Relaxed surfaces of YOTeHfN (P-3m1)

Miller indices refer to the conventional cell with roughly a = 3.8 Å, c = 14.4 Å. A slab's termination, or an adsorbate's site, needn't be the most stable one. Unless it was free, the lattice is the bulk crystal's, which may come from another functional.

A (01-12) slab (8 Hf, 8 N, 8 O, 8 Te and 8 Y atoms), relaxed in r2SCAN:
40
Lattice="3.7739 0 0 0 15.6855 0 0 0 25.9299" pbc="T T F"
O 1.887 1.184 7.701
Te 0 12.283 8.035
Te 1.887 4.892 8.058
N 0 8.997 8.067
Y 0 2.128 8.278
Y 1.887 14.802 8.546
Hf 1.887 9.796 8.665
Hf 0 7.179 8.915
O 0 0.057 9.331
N 1.887 7.906 9.691
O 0 2.621 10.483
N 1.887 10.461 10.711
Y 1.887 3.575 11.309
Hf 0 11.242 11.436
Te 1.887 13.659 11.378
Y 0 0.557 11.499
Te 0 6.006 11.594
Hf 1.887 8.535 11.679
O 1.887 1.524 12.288
N 0 9.326 12.401
N 0 11.807 13.529
O 1.887 3.923 13.642
Hf 1.887 12.598 14.251
Te 0 15.128 14.336
Y 0 4.891 14.431
Hf 0 9.891 14.493
Y 1.887 1.873 14.621
Te 1.887 7.474 14.552
N 1.887 10.673 15.219
O 0 2.827 15.446
N 1.887 13.227 16.239
O 0 5.391 16.599
Hf 0 13.954 17.015
Hf 1.887 11.337 17.265
Y 1.887 6.331 17.384
Y 0 3.32 17.652
Te 1.887 0.556 17.872
Te 0 8.851 17.895
N 0 12.136 17.863
O 1.887 4.264 18.229

A (01-13) slab (8 Hf, 8 N, 8 O, 8 Te and 8 Y atoms), relaxed in r2SCAN with the first 16 atoms held:
40
Lattice="3.7739 0 0 -1.8869 17.3044 0 0 0 25.3364" pbc="T T F"
Te 1.887 10.547 10.728
O 1.887 14.117 10.918
Hf 0 8.133 11.066
Hf 1.887 5.468 11.577
O 1.887 16.788 11.725
Te 0 3.054 11.915
Y 1.887 0.57 12.3
N 0 6.398 12.26
Y 1.887 14.882 13.036
N 0 9.055 13.077
Te 0 12.399 13.421
O 0 15.969 13.611
Hf 1.887 9.985 13.759
Hf 0 7.319 14.27
O 1.887 1.336 14.418
Te 1.887 4.905 14.608
Te 0 8.536 7.419
Y 1.887 10.931 7.867
N 0 5.369 7.97
O 0 12.045 8.193
Hf 1.887 6.253 8.453
Te 1.887 1.326 8.671
Hf 0 3.701 9.088
O 0 15.127 9.168
Y 1.887 16.091 9.574
N 1.887 4.554 9.726
Y 0 13.164 10.152
N 1.887 7.252 10.384
N 1.887 8.201 14.952
Y 0 2.288 15.184
N 1.887 10.899 15.61
Y 0 16.666 15.762
O 0 0.325 16.169
Hf 0 11.751 16.248
Te 1.887 14.127 16.665
Hf 1.887 9.2 16.883
O 0 3.408 17.144
N 0 10.083 17.366
Y 1.887 4.522 17.47
Te 0 6.916 17.917
